Relaxed crystal structures

CuSiTe2 (P3m1), relaxed in r2SCAN:
{"group": "P3m1", "cell": {"a": 3.999, "c": 6.97}, "sites": [["Si", "1a", 0, 0, 0], ["Te", "1b", "1/3", "2/3", 0.211], ["Te", "1c", "2/3", "1/3", 0.7428], ["Cu", "1b", "1/3", "2/3", 0.5719]]}

CuBe4Si (F-43m), relaxed in PBEsol:
{"group": "F-43m", "cell": {"a": 6.065}, "sites": [["Cu", "4a", 0, 0, 0], ["Si", "4c", 0.25, 0.25, 0.25], ["Be", "16e", 0.625, 0.625, 0.625]]}

NiCuSi4 (P4/mmm), relaxed in r2SCAN:
{"group": "P4/mmm", "cell": {"a": 3.87, "c": 5.56}, "sites": [["Ni", "1a", 0, 0, 0], ["Cu", "1d", 0.5, 0.5, 0.5], ["Si", "4i", 0, 0.5, 0.2417]]}

CuSi2 (Fm-3m), no spin, relaxed in r2SCAN:
{"group": "Fm-3m", "cell": {"a": 5.611}, "sites": [["Cu", "4a", 0, 0, 0], ["Si", "8c", 0.25, 0.25, 0.25]]}

NiCuSi4 (P4/mmm), relaxed in PBEsol:
{"group": "P4/mmm", "cell": {"a": 3.872, "c": 5.547}, "sites": [["Ni", "1a", 0, 0, 0], ["Cu", "1d", 0.5, 0.5, 0.5], ["Si", "4i", 0, 0.5, 0.242]]}

CuBeSi (F-43m), relaxed in r2SCAN:
{"group": "F-43m", "cell": {"a": 5.381}, "sites": [["Si", "4a", 0, 0, 0], ["Cu", "4c", 0.25, 0.25, 0.25], ["Be", "4d", 0.75, 0.75, 0.75]]}

Be2Si (Fm-3m), no spin, relaxed in r2SCAN:
{"group": "Fm-3m", "cell": {"a": 5.283}, "sites": [["Be", "8c", 0.25, 0.25, 0.25], ["Si", "4a", 0, 0, 0]]}

Cu3SiH (Pm-3m), relaxed in PBEsol:
{"group": "Pm-3m", "cell": {"a": 3.685}, "sites": [["Si", "1a", 0, 0, 0], ["H", "1b", 0.5, 0.5, 0.5], ["Cu", "3c", 0, 0.5, 0.5]]}

RhCuSi (Pnma), relaxed in PBEsol:
{"group": "Pnma", "cell": {"a": 6.165, "b": 3.6, "c": 7.075}, "sites": [["Cu", "4c", 0.0288, 0.25, 0.6587], ["Rh", "4c", 0.1524, 0.25, 0.0714], ["Si", "4c", 0.7676, 0.25, 0.1234]]}

Li2CuSi2 (I41/amd), relaxed in r2SCAN:
{"group": "I4_1/amd", "origin": 2, "cell": {"a": 3.913, "c": 18.457}, "sites": [["Cu", "4a", 0, 0.75, 0.125], ["Si", "8e", 0, 0.25, 0.0453], ["Li", "8e", 0, 0.25, 0.1999]]}
